Relaxed structures: La5Si3O

In La5Si3O, one O atom in 4 was replaced by F or S. All runs used one cell of 36 atoms, in which the atoms and the lattice relaxed.

La5Si3O (P63/mcm), relaxed in r2SCAN:
{"group": "P6_3/mcm", "cell": {"a": 8.946, "c": 6.724}, "sites": [["La", "4d", "1/3", "2/3", 0], ["La", "6g", 0, 0.2296, 0.25], ["O", "2b", 0, 0, 0], ["Si", "6g", 0, 0.3985, 0.75]]}

La5Si3O (P63/mcm), relaxed in PBEsol:
{"group": "P6_3/mcm", "cell": {"a": 8.847, "c": 6.551}, "sites": [["La", "4d", "1/3", "2/3", 0], ["La", "6g", 0, 0.2292, 0.25], ["O", "2b", 0, 0, 0], ["Si", "6g", 0, 0.4003, 0.75]]}

La5Si3O (P63/mcm), relaxed in r2SCAN+rVV10:
{"group": "P6_3/mcm", "cell": {"a": 8.924, "c": 6.677}, "sites": [["La", "4d", "1/3", "2/3", 0], ["La", "6g", 0, 0.2297, 0.25], ["O", "2b", 0, 0, 0], ["Si", "6g", 0, 0.3985, 0.75]]}

La5Si3O (P63/mcm), relaxed in HSE06:
{"group": "P6_3/mcm", "cell": {"a": 8.924, "c": 6.712}, "sites": [["La", "4d", "1/3", "2/3", 0], ["La", "6g", 0, 0.2296, 0.25], ["O", "2b", 0, 0, 0], ["Si", "6g", 0, 0.3993, 0.75]]}

F substituting for O in La5Si3O (P63/mcm), 1 in 4, relaxed in r2SCAN:
{"group": "P-31m", "cell": {"a": 8.957, "c": 13.458}, "sites": [["F", "1a", 0, 0, 0], ["La", "2c", "1/3", "2/3", 0], ["La", "2d", "1/3", "2/3", 0.5], ["La", "4h", "1/3", "2/3", 0.2511], ["La", "6k", 0, 0.2305, 0.6236], ["La", "6k", 0, 0.2375, 0.1327], ["O", "1b", 0, 0, 0.5], ["O", "2e", 0, 0, 0.249], ["Si", "6k", 0, 0.3952, 0.8743], ["Si", "6k", 0, 0.3973, 0.3747]]}

F substituting for O in La5Si3O (P63/mcm), 1 in 4, relaxed in PBEsol:
{"group": "P-31m", "cell": {"a": 8.858, "c": 13.101}, "sites": [["F", "1a", 0, 0, 0], ["La", "2c", "1/3", "2/3", 0], ["La", "2d", "1/3", "2/3", 0.5], ["La", "4h", "1/3", "2/3", 0.2511], ["La", "6k", 0, 0.2298, 0.6241], ["La", "6k", 0, 0.2375, 0.1318], ["O", "1b", 0, 0, 0.5], ["O", "2e", 0, 0, 0.2489], ["Si", "6k", 0, 0.3969, 0.8746], ["Si", "6k", 0, 0.3995, 0.3748]]}

F substituting for O in La5Si3O (P63/mcm), 1 in 4, relaxed in r2SCAN+rVV10:
{"group": "P-31m", "cell": {"a": 8.934, "c": 13.359}, "sites": [["F", "1a", 0, 0, 0], ["La", "2c", "1/3", "2/3", 0], ["La", "2d", "1/3", "2/3", 0.5], ["La", "4h", "1/3", "2/3", 0.251], ["La", "6k", 0, 0.2305, 0.6238], ["La", "6k", 0, 0.2376, 0.1322], ["O", "1b", 0, 0, 0.5], ["O", "2e", 0, 0, 0.2489], ["Si", "6k", 0, 0.3952, 0.8746], ["Si", "6k", 0, 0.3976, 0.3747]]}

F substituting for O in La5Si3O (P63/mcm), 1 in 4, relaxed in HSE06:
{"group": "P-31m", "cell": {"a": 8.935, "c": 13.45}, "sites": [["F", "1a", 0, 0, 0], ["La", "2c", "1/3", "2/3", 0], ["La", "2d", "1/3", "2/3", 0.5], ["La", "4h", "1/3", "2/3", 0.2511], ["La", "6k", 0, 0.2304, 0.6235], ["La", "6k", 0, 0.2374, 0.1329], ["O", "1b", 0, 0, 0.5], ["O", "2e", 0, 0, 0.2487], ["Si", "6k", 0, 0.3963, 0.874], ["Si", "6k", 0, 0.3983, 0.3747]]}

S substituting for O in La5Si3O (P63/mcm), 1 in 4, relaxed in r2SCAN:
{"group": "P-31m", "cell": {"a": 8.972, "c": 13.706}, "sites": [["La", "2c", "1/3", "2/3", 0], ["La", "2d", "1/3", "2/3", 0.5], ["La", "4h", "1/3", "2/3", 0.2542], ["La", "6k", 0, 0.2297, 0.6215], ["La", "6k", 0, 0.2407, 0.1385], ["O", "1b", 0, 0, 0.5], ["O", "2e", 0, 0, 0.2596], ["S", "1a", 0, 0, 0], ["Si", "6k", 0, 0.3978, 0.3767], ["Si", "6k", 0, 0.3991, 0.871]]}

S substituting for O in La5Si3O (P63/mcm), 1 in 4, relaxed in PBEsol:
{"group": "P-31m", "cell": {"a": 8.877, "c": 13.337}, "sites": [["La", "2c", "1/3", "2/3", 0], ["La", "2d", "1/3", "2/3", 0.5], ["La", "4h", "1/3", "2/3", 0.2545], ["La", "6k", 0, 0.2293, 0.6219], ["La", "6k", 0, 0.2409, 0.138], ["O", "1b", 0, 0, 0.5], ["O", "2e", 0, 0, 0.2586], ["S", "1a", 0, 0, 0], ["Si", "6k", 0, 0.3993, 0.8718], ["Si", "6k", 0, 0.3996, 0.3772]]}

S substituting for O in La5Si3O (P63/mcm), 1 in 4, relaxed in r2SCAN+rVV10:
{"group": "P-31m", "cell": {"a": 8.951, "c": 13.604}, "sites": [["La", "2c", "1/3", "2/3", 0], ["La", "2d", "1/3", "2/3", 0.5], ["La", "4h", "1/3", "2/3", 0.2542], ["La", "6k", 0, 0.2298, 0.6216], ["La", "6k", 0, 0.2411, 0.1383], ["O", "1b", 0, 0, 0.5], ["O", "2e", 0, 0, 0.2592], ["S", "1a", 0, 0, 0], ["Si", "6k", 0, 0.398, 0.3769], ["Si", "6k", 0, 0.3987, 0.8714]]}

S substituting for O in La5Si3O (P63/mcm), 1 in 4, relaxed in HSE06:
{"group": "P-31m", "cell": {"a": 8.952, "c": 13.67}, "sites": [["La", "2c", "1/3", "2/3", 0], ["La", "2d", "1/3", "2/3", 0.5], ["La", "4h", "1/3", "2/3", 0.2538], ["La", "6k", 0, 0.2295, 0.6217], ["La", "6k", 0, 0.2402, 0.1379], ["O", "1b", 0, 0, 0.5], ["O", "2e", 0, 0, 0.2597], ["S", "1a", 0, 0, 0], ["Si", "6k", 0, 0.3988, 0.3766], ["Si", "6k", 0, 0.3994, 0.8712]]}
